Relaxed structures: P6/mmm TaB2(10-12) on I4/mcm Zr2Si(211)

5 cells of TaB2(10-12) on 2 of Zr2Si(211), with [5-4-1-3] along [01-1]; the film is strained by −3.6% and −4.0% in the plane and +2.1% along its normal. The learned potential PET-MAD placed the film on the substrate, for up to three pairs of terminations. DFT then relaxed up to 6 Å on each side of the interface, with the rest of the substrate held and the rest of the film rigid, and the same atoms of each slab alone.

The interface (80 B, 20 Si, 40 Ta and 40 Zr atoms), relaxed in r2SCAN+rVV10:
180
Lattice="-1.4788 8.3394 0 -10.7493 0 0 0 0 38.4" pbc="T T F"
Si -6.164 1.375 7.579
Si -0.789 1.375 7.579
Zr -8.903 5.224 7.884
Zr -3.529 5.224 7.884
Zr -11.666 7.318 8.149
Zr -6.291 7.318 8.149
Zr -8.887 1.847 8.239
Zr -3.512 1.847 8.239
Zr -6.304 3.989 8.596
Zr -0.929 3.989 8.596
Si -8.955 7.863 8.735
Si -3.581 7.863 8.735
Si -10.294 5.917 10.111
Si -4.92 5.917 10.111
Zr -6.088 1.396 10.357
Zr -0.713 1.396 10.357
Zr -8.885 3.541 10.655
Zr -3.511 3.541 10.655
Zr -7.603 6.415 10.78
Zr -2.229 6.415 10.78
Zr -8.884 0.209 11.119
Zr -3.509 0.209 11.119
Si -6.2 4.034 11.394
Si -0.825 4.034 11.394
Si -7.503 2.134 12.679
Si -2.128 2.134 12.679
Zr -10.174 5.95 12.919
Zr -4.799 5.95 12.919
Zr -7.593 8.082 13.252
Zr -2.218 8.082 13.252
Zr -10.19 2.621 13.397
Zr -4.815 2.621 13.397
Zr -7.609 4.752 13.731
Zr -2.235 4.752 13.731
Si -8.801 0.229 13.97
Si -3.427 0.229 13.97
Si -11.566 6.63 15.253
Si -6.222 6.678 15.281
Zr -2.057 2.144 15.474
Zr -7.475 2.156 15.531
Zr -4.799 4.288 15.803
Zr -10.194 4.231 15.896
Zr -3.541 7.093 15.93
Zr -8.921 7.206 16.018
Zr -4.851 0.96 16.194
Zr -10.265 0.874 16.258
Si -7.413 4.88 16.402
Si -2.142 4.715 16.621
Si -3.437 2.898 17.778
Si -8.954 2.608 17.925
Zr -11.61 6.621 18.071
Zr -2.085 0.387 18.278
Zr -6.167 6.728 18.283
Zr -6.3 3.366 18.379
Zr -8.938 5.301 18.502
Si -4.751 1.112 18.732
Zr -7.436 0.388 19.016
Si -10.253 0.818 19.028
Zr -0.914 3.442 19.078
Zr -3.625 5.285 19.207
B -2.351 7.225 19.998
B -8.152 3.845 20.142
B -10.633 5.507 20.107
B -3.44 0.412 20.177
B -5.819 2.038 20.226
B -1.537 5.726 20.363
B -4.041 7.361 20.389
B -7.42 2.366 20.539
B -9.801 4.063 20.527
B -5.077 0.567 20.631
Ta -3.68 2.572 20.908
Ta -1.219 0.948 21.1
Ta -6.117 4.286 21.115
Ta -11.017 7.639 21.1
Ta -8.549 5.966 21.206
B -2.368 4.496 21.302
B -8.251 1.17 21.422
B -10.659 2.839 21.398
B -4.846 6.167 21.36
B -7.303 7.798 21.585
B -3.988 4.74 21.847
B -1.555 3.096 21.854
B -9.856 1.434 21.979
B -6.434 6.402 21.962
B -8.918 8.096 21.965
Ta -11.037 4.98 22.433
Ta -2.713 6.628 22.35
Ta -5.153 8.294 22.442
Ta -6.125 1.636 22.497
Ta -8.566 3.304 22.457
B -10.688 0.217 22.928
B -2.377 1.898 22.884
B -4.794 3.548 22.881
B -7.258 5.209 22.97
B -9.735 6.892 22.958
B -1.573 0.439 23.397
B -4.002 2.105 23.365
B -6.442 3.769 23.412
B -8.912 5.442 23.434
B -11.37 7.109 23.414
Ta -8.582 0.676 23.942
Ta -11.032 2.348 23.916
Ta -2.717 4.008 23.922
Ta -5.142 5.662 23.91
Ta -7.612 7.342 23.945
B -4.822 0.905 24.366
B -7.275 2.573 24.383
B -9.737 4.239 24.371
B -1.435 5.908 24.356
B -3.861 7.57 24.354
B -6.454 1.139 24.88
B -8.909 2.811 24.875
B -11.357 4.48 24.87
B -3.049 6.145 24.855
B -5.484 7.808 24.868
Ta -2.722 1.381 25.303
Ta -5.161 3.042 25.308
Ta -7.611 4.708 25.32
Ta -10.063 6.376 25.323
Ta -1.762 8.046 25.316
B -9.728 1.607 25.826
B -1.424 3.275 25.826
B -3.87 4.942 25.826
B -6.315 6.61 25.826
B -8.761 8.278 25.826
B -8.904 0.187 26.304
B -0.6 1.855 26.304
B -3.046 3.523 26.304
B -5.492 5.191 26.304
B -7.937 6.859 26.304
Ta -5.163 0.42 26.802
Ta -7.609 2.088 26.802
Ta -10.055 3.756 26.802
Ta -1.751 5.423 26.802
Ta -4.197 7.091 26.802
B -1.416 0.66 27.242
B -3.862 2.328 27.242
B -6.308 3.996 27.242
B -8.753 5.663 27.242
B -11.199 7.331 27.242
B -3.051 0.889 27.718
B -5.497 2.557 27.718
B -7.942 4.225 27.718
B -10.388 5.893 27.718
B -2.084 7.561 27.718
Ta -10.057 1.128 28.196
Ta -1.753 2.796 28.196
Ta -4.199 4.463 28.196
Ta -6.645 6.131 28.196
Ta -9.09 7.799 28.196
B -6.321 1.35 28.689
B -8.766 3.018 28.689
B -11.212 4.686 28.689
B -2.908 6.354 28.689
B -5.354 8.021 28.689
B -7.968 1.561 29.166
B -10.413 3.228 29.166
B -2.11 4.896 29.166
B -4.555 6.564 29.166
B -7.001 8.232 29.166
Ta -1.75 0.172 29.566
Ta -4.196 1.84 29.566
Ta -6.641 3.508 29.566
Ta -9.087 5.176 29.566
Ta -11.532 6.844 29.566
B -8.814 0.321 30.393
B -0.51 1.988 30.393
B -2.956 3.656 30.393
B -5.401 5.324 30.393
B -7.847 6.992 30.393
B -10.436 0.571 30.56
B -2.132 2.239 30.56
B -4.578 3.907 30.56
B -7.023 5.575 30.56
B -9.469 7.242 30.56
Ta -6.661 0.85 30.913
Ta -9.107 2.518 30.913
Ta -0.803 4.186 30.913
Ta -3.249 5.854 30.913
Ta -5.694 7.522 30.913

The strained slab of P6/mmm TaB2(10-12) alone (80 B and 40 Ta atoms), relaxed in r2SCAN+rVV10:
120
Lattice="-1.4788 8.3394 0 -10.7493 0 0 0 0 24" pbc="T T F"
B -3.288 0.553 6.633
B -5.733 2.221 6.633
B -8.179 3.889 6.633
B -10.625 5.557 6.633
B -2.321 7.224 6.633
B -4.944 0.748 6.889
B -7.39 2.416 6.889
B -9.836 4.084 6.889
B -1.532 5.752 6.889
B -3.977 7.42 6.889
Ta -1.236 0.939 7.526
Ta -3.681 2.607 7.526
Ta -6.127 4.274 7.526
Ta -8.573 5.942 7.526
Ta -11.018 7.61 7.526
B -8.211 1.214 7.79
B -10.656 2.882 7.79
B -2.353 4.55 7.79
B -4.798 6.218 7.79
B -7.244 7.886 7.79
B -9.836 1.462 8.288
B -1.532 3.13 8.288
B -3.978 4.798 8.288
B -6.423 6.466 8.288
B -8.869 8.134 8.288
Ta -6.116 1.656 8.914
Ta -8.562 3.324 8.914
Ta -11.007 4.992 8.914
Ta -2.704 6.66 8.914
Ta -5.149 8.328 8.914
B -10.658 0.256 9.327
B -2.354 1.924 9.327
B -4.8 3.592 9.327
B -7.245 5.26 9.327
B -9.691 6.928 9.327
B -1.556 0.466 9.806
B -4.001 2.134 9.806
B -6.447 3.802 9.806
B -8.893 5.47 9.806
B -11.338 7.138 9.806
Ta -8.57 0.695 10.31
Ta -11.015 2.363 10.31
Ta -2.712 4.031 10.31
Ta -5.157 5.699 10.31
Ta -7.603 7.367 10.31
B -4.821 0.929 10.785
B -7.266 2.597 10.785
B -9.712 4.265 10.785
B -1.408 5.933 10.785
B -3.854 7.601 10.785
B -6.45 1.163 11.281
B -8.895 2.831 11.281
B -11.341 4.499 11.281
B -3.037 6.167 11.281
B -5.483 7.835 11.281
Ta -2.707 1.396 11.713
Ta -5.152 3.064 11.713
Ta -7.598 4.732 11.713
Ta -10.043 6.399 11.713
Ta -1.74 8.067 11.713
B -9.715 1.633 12.232
B -1.411 3.301 12.232
B -3.856 4.968 12.232
B -6.302 6.636 12.232
B -8.748 8.304 12.232
B -8.891 0.213 12.71
B -0.587 1.881 12.71
B -3.033 3.549 12.71
B -5.479 5.217 12.71
B -7.924 6.885 12.71
Ta -5.15 0.446 13.208
Ta -7.596 2.114 13.208
Ta -10.041 3.781 13.208
Ta -1.738 5.449 13.208
Ta -4.183 7.117 13.208
B -1.403 0.686 13.648
B -3.849 2.354 13.648
B -6.294 4.021 13.648
B -8.74 5.689 13.648
B -11.186 7.357 13.648
B -3.038 0.915 14.124
B -5.484 2.583 14.124
B -7.929 4.251 14.124
B -10.375 5.919 14.124
B -2.071 7.587 14.124
Ta -10.044 1.154 14.602
Ta -1.74 2.821 14.602
Ta -4.186 4.489 14.602
Ta -6.631 6.157 14.602
Ta -9.077 7.825 14.602
B -6.308 1.376 15.095
B -8.753 3.044 15.095
B -11.199 4.712 15.095
B -2.895 6.38 15.095
B -5.341 8.047 15.095
B -7.955 1.587 15.572
B -10.4 3.254 15.572
B -2.097 4.922 15.572
B -4.542 6.59 15.572
B -6.988 8.258 15.572
Ta -1.737 0.198 15.972
Ta -4.182 1.866 15.972
Ta -6.628 3.534 15.972
Ta -9.074 5.202 15.972
Ta -11.519 6.87 15.972
B -8.801 0.346 16.799
B -0.497 2.014 16.799
B -2.943 3.682 16.799
B -5.388 5.35 16.799
B -7.834 7.018 16.799
B -10.422 0.597 16.966
B -2.119 2.265 16.966
B -4.564 3.933 16.966
B -7.01 5.601 16.966
B -9.456 7.268 16.966
Ta -6.648 0.876 17.32
Ta -9.094 2.544 17.32
Ta -0.79 4.212 17.32
Ta -3.236 5.88 17.32
Ta -5.681 7.548 17.32

The interface (80 B, 20 Si, 40 Ta and 40 Zr atoms), relaxed in r2SCAN+rVV10:
180
Lattice="-1.4788 8.3394 0 -10.7493 0 0 0 0 38.4" pbc="T T F"
Si -6.164 1.375 7.385
Si -0.789 1.375 7.385
Zr -8.903 5.224 7.69
Zr -3.529 5.224 7.69
Zr -8.887 1.847 8.045
Zr -3.512 1.847 8.045
Zr -11.666 7.318 7.955
Zr -6.291 7.318 7.955
Zr -6.304 3.989 8.402
Zr -0.929 3.989 8.402
Si -8.955 7.863 8.541
Si -3.581 7.863 8.541
Si -10.294 5.917 9.917
Si -4.92 5.917 9.917
Zr -6.088 1.396 10.163
Zr -0.713 1.396 10.163
Zr -8.885 3.541 10.461
Zr -3.511 3.541 10.461
Zr -7.603 6.415 10.586
Zr -2.229 6.415 10.586
Zr -8.884 0.209 10.925
Zr -3.509 0.209 10.925
Si -6.2 4.034 11.2
Si -0.825 4.034 11.2
Si -7.503 2.134 12.485
Si -2.128 2.134 12.485
Zr -10.174 5.95 12.725
Zr -4.799 5.95 12.725
Zr -7.593 8.082 13.058
Zr -2.218 8.082 13.058
Zr -10.19 2.621 13.203
Zr -4.815 2.621 13.203
Zr -7.609 4.752 13.537
Zr -2.235 4.752 13.537
Si -8.801 0.229 13.777
Si -3.427 0.229 13.777
Si -11.613 6.667 15.105
Si -6.234 6.652 15.086
Zr -2.01 2.133 15.261
Zr -7.435 2.155 15.304
Zr -10.207 4.288 15.626
Zr -4.826 4.293 15.628
Zr -3.549 7.144 15.811
Zr -8.938 7.167 15.797
Zr -4.889 0.941 15.931
Zr -10.226 0.918 16.189
Si -7.519 4.79 16.313
Si -2.113 4.788 16.333
Si -3.468 2.706 17.487
Si -8.846 2.895 17.633
Zr -6.178 6.646 17.977
Zr -11.582 6.715 18.029
Zr -7.51 0.423 18.303
Zr -0.857 3.292 18.335
Zr -1.957 0.48 18.369
Zr -6.217 3.5 18.421
Si -4.791 0.985 18.478
Zr -3.688 5.078 18.613
Zr -8.928 5.498 18.585
Si -10.041 1.156 19.06
Ta -8.717 3.128 20.319
Ta -6.183 1.518 20.539
Ta -11.186 4.918 20.473
B -7.369 5.099 20.538
Ta -2.837 6.584 20.528
B -9.858 6.807 20.542
Ta -5.297 8.221 20.504
B -0.105 0.076 20.668
B -2.503 1.792 20.699
B -4.914 3.452 20.663
B -6.583 3.669 21.095
B -9.02 5.337 21.094
B -11.467 7.024 21.133
B -1.71 0.36 21.159
B -4.098 2.039 21.197
Ta -8.733 0.523 21.697
Ta -0.433 2.194 21.682
Ta -5.321 5.523 21.704
Ta -7.777 7.172 21.703
Ta -2.861 3.866 21.77
B -7.431 2.45 22.191
B -9.86 4.106 22.152
B -1.567 5.795 22.242
B -4.973 0.768 22.273
B -4.015 7.457 22.256
B -6.626 0.988 22.709
B -9.068 2.662 22.654
B -11.499 4.328 22.688
B -3.21 6.005 22.715
B -5.658 7.654 22.714
Ta -5.332 2.909 23.124
Ta -7.775 4.564 23.099
Ta -10.203 6.228 23.107
Ta -2.873 1.226 23.172
Ta -1.905 7.91 23.158
B -9.888 1.455 23.586
B -1.579 3.12 23.611
B -4.041 4.791 23.619
B -6.486 6.445 23.607
B -8.928 8.116 23.605
B -9.063 0.03 24.109
B -0.753 1.701 24.115
B -3.208 3.369 24.121
B -5.661 5.03 24.109
B -8.099 6.697 24.101
Ta -5.329 0.261 24.592
Ta -7.779 1.928 24.582
Ta -10.213 3.592 24.577
Ta -1.912 5.262 24.59
Ta -4.365 6.925 24.604
B -6.479 3.836 25.048
B -8.92 5.506 25.044
B -1.577 0.505 25.067
B -4.031 2.176 25.063
B -11.361 7.175 25.054
B -5.653 2.411 25.549
B -8.1 4.075 25.535
B -10.539 5.743 25.538
B -3.206 0.744 25.555
B -2.235 7.414 25.551
Ta -10.215 0.976 26.048
Ta -1.911 2.644 26.048
Ta -4.357 4.312 26.048
Ta -6.803 5.979 26.048
Ta -9.248 7.647 26.048
B -6.462 1.224 26.511
B -8.908 2.892 26.511
B -11.354 4.56 26.511
B -3.05 6.228 26.511
B -5.496 7.896 26.511
B -8.092 1.462 26.984
B -10.538 3.13 26.984
B -2.234 4.798 26.984
B -4.68 6.465 26.984
B -7.125 8.133 26.984
Ta -1.909 0.023 27.492
Ta -4.354 1.691 27.492
Ta -6.8 3.359 27.492
Ta -9.246 5.027 27.492
Ta -11.691 6.694 27.492
B -8.911 0.262 27.935
B -0.607 1.93 27.935
B -3.053 3.598 27.935
B -5.498 5.266 27.935
B -7.944 6.934 27.935
B -10.554 0.481 28.409
B -2.25 2.149 28.409
B -4.696 3.817 28.409
B -7.141 5.484 28.409
B -9.587 7.152 28.409
Ta -6.79 0.746 28.863
Ta -9.236 2.414 28.863
Ta -0.932 4.082 28.863
Ta -3.378 5.749 28.863
Ta -5.824 7.417 28.863
B -3.069 0.949 29.493
B -5.515 2.617 29.493
B -7.961 4.285 29.493
B -10.406 5.953 29.493
B -2.103 7.621 29.493
B -4.691 1.199 29.994
B -7.136 2.867 29.994
B -9.582 4.535 29.994
B -1.278 6.203 29.994
B -3.724 7.871 29.994
Ta -0.917 1.479 30.227
Ta -3.363 3.147 30.227
Ta -5.809 4.815 30.227
Ta -8.254 6.483 30.227
Ta -10.7 8.151 30.227
B -7.967 1.652 30.862
B -10.412 3.32 30.862
B -2.108 4.987 30.862
B -4.554 6.655 30.862
B -7 8.323 30.862
B -7.191 0.166 31.12
B -9.636 1.834 31.12
B -1.332 3.502 31.12
B -3.778 5.17 31.12
B -6.224 6.837 31.12

The strained slab of P6/mmm TaB2(10-12) alone (80 B and 40 Ta atoms), relaxed in r2SCAN+rVV10:
120
Lattice="-1.4788 8.3394 0 -10.7493 0 0 0 0 24" pbc="T T F"
Ta -6.234 1.569 6.668
Ta -8.68 3.237 6.668
Ta -11.126 4.905 6.668
Ta -2.822 6.573 6.668
Ta -5.268 8.241 6.668
B -10.776 0.17 6.991
B -2.472 1.838 6.991
B -4.918 3.505 6.991
B -7.364 5.173 6.991
B -9.809 6.841 6.991
B -1.635 0.437 7.064
B -4.08 2.105 7.064
B -6.526 3.773 7.063
B -8.972 5.441 7.064
B -11.417 7.109 7.063
Ta -8.72 0.56 7.96
Ta -0.416 2.228 7.96
Ta -2.862 3.896 7.96
Ta -5.308 5.564 7.96
Ta -7.753 7.232 7.96
B -4.952 0.831 8.399
B -7.398 2.498 8.399
B -9.844 4.166 8.399
B -1.54 5.834 8.399
B -3.985 7.502 8.399
B -6.602 1.038 8.885
B -9.047 2.705 8.885
B -11.493 4.373 8.885
B -3.189 6.041 8.885
B -5.635 7.709 8.885
Ta -2.865 1.258 9.372
Ta -5.311 2.926 9.372
Ta -7.757 4.594 9.372
Ta -10.202 6.261 9.372
Ta -1.899 7.929 9.372
B -9.878 1.486 9.829
B -1.574 3.153 9.829
B -4.02 4.821 9.829
B -6.466 6.489 9.829
B -8.911 8.157 9.829
B -9.06 0.054 10.313
B -0.757 1.722 10.313
B -3.202 3.39 10.313
B -5.648 5.058 10.313
B -8.094 6.726 10.313
Ta -5.325 0.285 10.781
Ta -7.77 1.953 10.781
Ta -10.216 3.621 10.781
Ta -1.912 5.288 10.781
Ta -4.358 6.956 10.781
B -1.579 0.523 11.261
B -4.025 2.191 11.261
B -6.471 3.859 11.261
B -8.916 5.527 11.261
B -11.362 7.195 11.261
B -3.203 0.766 11.76
B -5.648 2.434 11.76
B -8.094 4.102 11.76
B -10.54 5.77 11.76
B -2.236 7.438 11.76
Ta -10.212 0.997 12.25
Ta -1.908 2.665 12.25
Ta -4.354 4.333 12.25
Ta -6.799 6 12.25
Ta -9.245 7.668 12.25
B -6.459 1.246 12.713
B -8.905 2.913 12.713
B -11.35 4.581 12.713
B -3.047 6.249 12.713
B -5.492 7.917 12.713
B -8.089 1.483 13.186
B -10.534 3.151 13.186
B -2.231 4.819 13.186
B -4.676 6.486 13.186
B -7.122 8.154 13.186
Ta -1.905 0.044 13.694
Ta -4.351 1.712 13.694
Ta -6.797 3.38 13.694
Ta -9.242 5.048 13.694
Ta -11.688 6.715 13.694
B -8.907 0.283 14.137
B -0.604 1.951 14.137
B -3.049 3.619 14.137
B -5.495 5.287 14.137
B -7.94 6.955 14.137
B -10.55 0.502 14.611
B -2.246 2.17 14.611
B -4.692 3.838 14.611
B -7.138 5.505 14.611
B -9.583 7.173 14.611
Ta -6.787 0.767 15.064
Ta -9.233 2.435 15.064
Ta -0.929 4.103 15.064
Ta -3.375 5.77 15.064
Ta -5.82 7.438 15.064
B -3.066 0.97 15.695
B -5.512 2.638 15.695
B -7.957 4.306 15.695
B -10.403 5.974 15.695
B -2.099 7.642 15.695
B -4.687 1.22 16.196
B -7.133 2.888 16.196
B -9.578 4.556 16.196
B -1.275 6.224 16.196
B -3.72 7.892 16.196
Ta -0.914 1.5 16.429
Ta -3.36 3.168 16.429
Ta -5.805 4.836 16.429
Ta -8.251 6.504 16.429
Ta -10.696 8.172 16.429
B -5.517 0.005 17.064
B -7.963 1.673 17.064
B -10.409 3.341 17.064
B -2.105 5.008 17.064
B -4.551 6.676 17.064
B -7.187 0.187 17.322
B -9.633 1.855 17.322
B -1.329 3.523 17.322
B -3.775 5.191 17.322
B -6.22 6.858 17.322
